Relaxed structures: R-3m NaInSe2(11-20) on R-3m RbTmS2(10-14)

3 cells of NaInSe2(11-20) on 4 of RbTmS2(10-14), with [2-201] along [1-210]; the film is strained by +4.2% and −4.8% in the plane and +0.3% along its normal. The learned potential PET-MAD placed the film on the substrate, for up to three pairs of terminations. DFT then relaxed up to 6 Å on each side of the interface, with the rest of the substrate held and the rest of the film rigid, and the same atoms of each slab alone.

The interface (36 In, 36 Na, 28 Rb, 56 S, 72 Se and 28 Tm atoms), relaxed in r2SCAN+rVV10:
256
Lattice="-7.9634 0 0 -3.9817 -17.7735 0 0 0 57.6" pbc="T T F"
Rb -7.958 -10.873 7.033
Rb -3.977 -10.873 7.033
Rb -7.958 -1.986 7.033
Rb -3.977 -1.986 7.033
S -9.953 -17.112 7.09
S -5.971 -17.112 7.09
S -5.971 -8.225 7.09
S -1.989 -8.225 7.09
Tm -7.963 -15.378 7.537
Tm -3.982 -15.378 7.537
S -9.954 -13.464 7.525
S -5.973 -13.464 7.525
Tm -7.963 -6.491 7.537
Tm -3.982 -6.491 7.537
S -5.973 -4.577 7.525
S -1.991 -4.577 7.525
S -7.964 -15.289 10.186
S -3.982 -15.289 10.186
S -7.964 -6.402 10.186
S -3.982 -6.402 10.186
Tm -9.955 -13.37 10.291
Tm -5.973 -13.37 10.291
Rb -9.952 -9.008 10.284
Rb -5.971 -9.008 10.284
Tm -5.973 -4.484 10.291
Tm -1.992 -4.484 10.291
Rb -5.971 -0.121 10.284
Rb -1.989 -0.121 10.284
S -7.964 -11.531 10.501
S -3.982 -11.531 10.501
S -7.964 -2.644 10.501
S -3.982 -2.644 10.501
S -9.954 -13.418 13.077
S -5.973 -13.418 13.077
S -5.973 -4.531 13.077
S -1.991 -4.531 13.077
Rb -7.963 -16.023 13.309
Rb -3.982 -16.023 13.309
Tm -7.963 -11.579 13.309
Tm -3.982 -11.579 13.309
Rb -7.963 -7.136 13.309
Rb -3.982 -7.136 13.309
Tm -7.963 -2.693 13.309
Tm -3.982 -2.693 13.309
S -9.954 -9.741 13.541
S -5.973 -9.741 13.541
S -5.973 -0.855 13.541
S -1.991 -0.855 13.541
S -7.963 -11.634 16.028
S -3.982 -11.634 16.028
S -7.963 -2.747 16.028
S -3.982 -2.747 16.028
Rb -9.954 -14.239 16.26
Rb -5.973 -14.239 16.26
Tm -9.954 -9.795 16.26
Tm -5.973 -9.795 16.26
Rb -5.973 -5.352 16.26
Rb -1.991 -5.352 16.26
Tm -5.973 -0.909 16.26
Tm -1.991 -0.909 16.26
S -7.963 -16.844 16.492
S -3.982 -16.844 16.492
S -7.963 -7.957 16.492
S -3.982 -7.957 16.492
S -9.954 -9.85 18.979
S -5.973 -9.85 18.979
S -5.973 -0.963 18.979
S -1.991 -0.963 18.979
Tm -7.963 -16.898 19.211
Tm -3.982 -16.898 19.211
Rb -7.963 -12.455 19.211
Rb -3.982 -12.455 19.211
Tm -7.963 -8.011 19.211
Tm -3.982 -8.011 19.211
Rb -7.963 -3.568 19.211
Rb -3.982 -3.568 19.211
S -9.954 -15.06 19.442
S -5.973 -15.06 19.442
S -5.973 -6.173 19.442
S -1.991 -6.173 19.442
S -7.943 -8.037 21.916
S -3.974 -8.034 21.925
S -7.962 -16.931 21.986
S -3.989 -16.938 21.997
Rb -9.981 -10.589 22.14
Tm -1.989 -6.25 22.131
Tm -5.938 -6.24 22.115
Tm -9.961 -15.106 22.213
Tm -5.975 -15.108 22.207
Rb -5.932 -10.594 22.167
S -3.989 -13.275 22.334
S -7.956 -13.23 22.319
S -7.956 -4.33 22.347
Rb -5.95 -1.725 22.298
Rb -2.008 -1.711 22.31
S -3.946 -4.353 22.433
S -5.957 -6.302 24.764
S -1.921 -6.323 24.776
S -9.914 -14.976 24.923
Tm -7.962 -13.056 24.914
Tm -7.912 -4.541 24.913
S -6.049 -14.989 25.003
Tm -3.967 -13.122 25.009
Tm -3.964 -4.59 25.09
S -9.95 -11.286 25.215
S -5.933 -11.356 25.26
Rb -7.912 -8.763 25.276
Rb -4.173 -17.669 25.447
S -5.953 -2.83 25.549
Rb -8.174 -17.676 25.562
Rb -4.032 -8.629 25.79
S -1.945 -2.873 25.79
Se -3.813 -13.265 27.831
Na -10.111 -11.022 27.907
Na -6.273 -14.93 27.979
Se -3.155 -5.67 28.028
Se -6.653 -6.984 28.207
Na -6.53 -2.945 28.204
Se -7.425 -11.956 28.311
In -2.597 -3.063 28.377
Se -6.663 -0.057 28.392
Se -2.573 -0.383 28.469
In -10.727 -15.325 28.802
In -6.786 -9.437 28.946
Na -8.867 -6.338 30.002
In -4.78 -6.108 30.144
Na -4.865 -12.385 30.317
Se -8.663 -3.239 30.255
In -0.683 -0.411 30.342
Se -8.66 -15.001 30.367
Se -4.685 -9.446 30.428
Se -4.654 -3.316 30.377
Na -4.644 -0.307 30.4
Se -4.718 -15.406 30.628
Se -8.812 -9.411 30.585
In -8.579 -12.261 30.662
Se -6.558 -6.464 32.287
Se -2.862 -6.157 32.257
In -10.68 -15.278 32.446
Se -10.605 -12.422 32.367
In -6.668 -9.228 32.405
Na -6.698 -3.364 32.409
In -2.723 -3.371 32.363
Se -2.574 -0.591 32.426
Se -6.78 -0.31 32.411
Na -6.744 -15.313 32.521
Se -6.742 -12.151 32.51
Na -2.777 -9.18 32.532
Se -4.585 -15.316 34.404
Se -8.809 -15.139 34.405
In -8.689 -12.267 34.404
Na -4.705 -12.265 34.405
Se -8.566 -9.392 34.404
Se -4.828 -9.214 34.405
Na -8.687 -6.34 34.405
In -4.707 -6.342 34.404
Se -4.585 -3.467 34.404
Se -0.846 -3.29 34.405
Na -4.705 -0.416 34.405
In -0.725 -0.418 34.404
In -10.679 -15.229 36.4
Na -6.696 -15.227 36.4
Se -10.557 -12.354 36.4
Se -6.819 -12.177 36.4
In -6.698 -9.305 36.4
Na -2.715 -9.303 36.4
Se -6.576 -6.429 36.4
Se -2.837 -6.252 36.4
Na -6.696 -3.378 36.4
In -2.716 -3.38 36.4
Se -2.594 -0.505 36.4
Se -6.819 -0.328 36.4
Se -4.585 -15.316 38.395
Se -8.809 -15.139 38.396
In -8.689 -12.267 38.395
Na -4.705 -12.265 38.396
Se -8.566 -9.392 38.395
Se -4.828 -9.214 38.396
Na -8.687 -6.34 38.396
In -4.707 -6.342 38.395
Se -4.585 -3.467 38.395
Se -0.846 -3.29 38.396
Na -4.705 -0.416 38.396
In -0.725 -0.418 38.395
In -10.679 -15.229 40.391
Na -6.696 -15.227 40.391
Se -10.557 -12.354 40.391
Se -6.819 -12.177 40.391
In -6.698 -9.305 40.391
Na -2.715 -9.303 40.391
Se -6.576 -6.429 40.391
Se -2.837 -6.252 40.391
Na -6.696 -3.378 40.391
In -2.716 -3.38 40.391
Se -2.594 -0.505 40.391
Se -6.819 -0.328 40.391
Se -4.585 -15.316 42.386
Se -8.809 -15.139 42.387
In -8.689 -12.267 42.386
Na -4.705 -12.265 42.386
Se -8.566 -9.392 42.386
Se -4.828 -9.214 42.387
Na -8.687 -6.34 42.386
In -4.707 -6.342 42.386
Se -4.585 -3.467 42.386
Se -0.846 -3.29 42.387
Na -4.705 -0.416 42.386
In -0.725 -0.418 42.386
In -10.679 -15.229 44.382
Na -6.696 -15.227 44.382
Se -10.557 -12.354 44.381
Se -6.819 -12.177 44.382
In -6.698 -9.305 44.382
Na -2.715 -9.303 44.382
Se -6.576 -6.429 44.381
Se -2.837 -6.252 44.382
Na -6.696 -3.378 44.382
In -2.716 -3.38 44.382
Se -2.594 -0.505 44.381
Se -6.819 -0.328 44.382
Na -4.708 -12.266 46.241
Na -8.69 -6.341 46.241
Na -4.708 -0.417 46.241
In -8.69 -12.267 46.334
In -4.708 -6.342 46.334
In -0.727 -0.418 46.334
Se -4.578 -15.419 46.428
Se -8.817 -15.039 46.425
Se -8.56 -9.495 46.428
Se -4.835 -9.115 46.425
Se -4.578 -3.57 46.428
Se -0.854 -3.19 46.425
Se -2.802 -12.385 48.298
Se -6.619 -12.154 48.3
Se -6.784 -6.46 48.298
Se -2.637 -6.229 48.3
Se -2.802 -0.536 48.298
Se -6.619 -0.305 48.3
Na -6.699 -15.234 48.548
Na -2.717 -9.31 48.548
Na -6.699 -3.385 48.548
In -10.68 -15.232 48.581
In -6.698 -9.308 48.581
In -2.717 -3.383 48.581
In -8.695 -12.267 49.905
In -4.714 -6.342 49.905
In -0.732 -0.418 49.905
Na -4.712 -12.283 50.417
Na -8.694 -6.358 50.417
Na -4.712 -0.434 50.417
Se -4.578 -15.69 50.541
Se -8.818 -14.773 50.534
Se -8.559 -9.766 50.541
Se -4.837 -8.848 50.534
Se -4.578 -3.841 50.541
Se -0.855 -2.924 50.534

The strained slab of R-3m NaInSe2(11-20) alone (36 In, 36 Na and 72 Se atoms), relaxed in r2SCAN+rVV10:
144
Lattice="-7.9634 0 0 -3.9817 -17.7735 0 0 0 36" pbc="T T F"
Se -3.611 -13.172 6.513
Na -6.266 -14.377 7.002
Se -7.511 -11.652 7.093
Na -2.402 -10.6 7.107
Se -2.842 -5.838 7.146
Se -6.58 -6.758 7.192
Se -2.551 -0.9 7.17
Na -6.676 -2.986 7.288
Se -6.782 -0.045 7.276
In -10.776 -15.263 7.656
In -6.79 -9.216 7.829
In -2.699 -3.372 7.786
Na -8.709 -6.301 9.133
In -4.67 -6.303 9.084
Se -8.63 -14.929 9.168
Na -4.726 -12.331 9.15
Na -4.621 -0.36 9.155
In -0.74 -0.444 9.159
Se -4.638 -9.344 9.296
Se -4.773 -3.474 9.429
Se -4.759 -15.38 9.475
In -8.519 -12.203 9.505
Se -8.606 -3.284 9.457
Se -8.764 -9.34 9.562
In -10.691 -15.281 11.343
Se -10.553 -12.43 11.255
Se -6.528 -6.5 11.274
Se -2.833 -6.174 11.287
Se -2.581 -0.578 11.309
Se -6.778 -0.254 11.309
Na -6.758 -15.307 11.411
Se -6.699 -12.115 11.378
In -6.653 -9.223 11.362
In -2.71 -3.378 11.364
Na -2.771 -9.177 11.469
Na -6.676 -3.366 11.48
Se -4.569 -15.308 13.339
Se -8.794 -15.131 13.34
In -8.673 -12.259 13.339
Na -4.69 -12.257 13.34
Se -8.551 -9.384 13.339
Se -4.812 -9.206 13.34
Na -8.672 -6.332 13.34
In -4.691 -6.335 13.339
Se -4.569 -3.459 13.339
Se -0.83 -3.282 13.34
Na -4.69 -0.408 13.34
In -0.71 -0.41 13.339
In -10.664 -15.221 15.335
Na -6.681 -15.219 15.335
Se -10.542 -12.346 15.335
Se -6.803 -12.169 15.335
In -6.682 -9.297 15.335
Na -2.699 -9.295 15.335
Se -6.56 -6.421 15.335
Se -2.821 -6.244 15.335
Na -6.681 -3.37 15.335
In -2.7 -3.372 15.335
Se -2.578 -0.497 15.335
Se -6.803 -0.32 15.335
Se -4.569 -15.308 17.33
Se -8.794 -15.131 17.331
In -8.673 -12.259 17.33
Na -4.69 -12.257 17.331
Se -8.551 -9.384 17.33
Se -4.812 -9.206 17.331
Na -8.672 -6.332 17.331
In -4.691 -6.335 17.33
Se -4.569 -3.459 17.33
Se -0.83 -3.282 17.331
Na -4.69 -0.408 17.331
In -0.71 -0.41 17.33
In -10.664 -15.221 19.326
Na -6.681 -15.219 19.326
Se -10.542 -12.346 19.326
Se -6.803 -12.169 19.326
In -6.682 -9.297 19.326
Na -2.699 -9.295 19.326
Se -6.56 -6.421 19.326
Se -2.821 -6.244 19.326
Na -6.681 -3.37 19.326
In -2.7 -3.372 19.326
Se -2.578 -0.497 19.326
Se -6.803 -0.32 19.326
Se -4.569 -15.308 21.321
Se -8.794 -15.131 21.322
In -8.673 -12.259 21.321
Na -4.69 -12.257 21.321
Se -8.551 -9.384 21.321
Se -4.812 -9.206 21.322
Na -8.672 -6.332 21.321
In -4.691 -6.335 21.321
Se -4.569 -3.459 21.321
Se -0.83 -3.282 21.322
Na -4.69 -0.408 21.321
In -0.71 -0.41 21.321
In -10.664 -15.221 23.317
Na -6.681 -15.219 23.317
Se -10.542 -12.346 23.317
Se -6.803 -12.169 23.317
In -6.682 -9.297 23.317
Na -2.699 -9.295 23.317
Se -6.56 -6.421 23.317
Se -2.821 -6.244 23.317
Na -6.681 -3.37 23.317
In -2.7 -3.372 23.317
Se -2.578 -0.497 23.317
Se -6.803 -0.32 23.317
Na -4.693 -12.258 25.176
Na -8.674 -6.333 25.176
Na -4.693 -0.409 25.176
In -8.674 -12.259 25.269
In -4.693 -6.334 25.269
In -0.711 -0.41 25.269
Se -4.562 -15.411 25.363
Se -8.801 -15.031 25.36
Se -8.544 -9.487 25.363
Se -4.82 -9.107 25.36
Se -4.562 -3.562 25.363
Se -0.838 -3.182 25.36
Se -2.786 -12.377 27.233
Se -6.603 -12.146 27.234
Se -6.768 -6.452 27.233
Se -2.621 -6.221 27.234
Se -2.786 -0.528 27.233
Se -6.603 -0.297 27.234
In -10.664 -15.224 27.516
Na -6.683 -15.226 27.483
In -6.683 -9.3 27.516
Na -2.702 -9.302 27.483
Na -6.683 -3.377 27.483
In -2.701 -3.375 27.516
In -8.68 -12.259 28.84
In -4.698 -6.335 28.84
In -0.716 -0.41 28.84
Na -4.696 -12.275 29.352
Na -8.678 -6.35 29.352
Na -4.696 -0.426 29.352
Se -4.562 -15.682 29.476
Se -8.803 -14.765 29.469
Se -8.544 -9.758 29.476
Se -4.821 -8.841 29.469
Se -4.562 -3.833 29.476
Se -0.839 -2.916 29.469
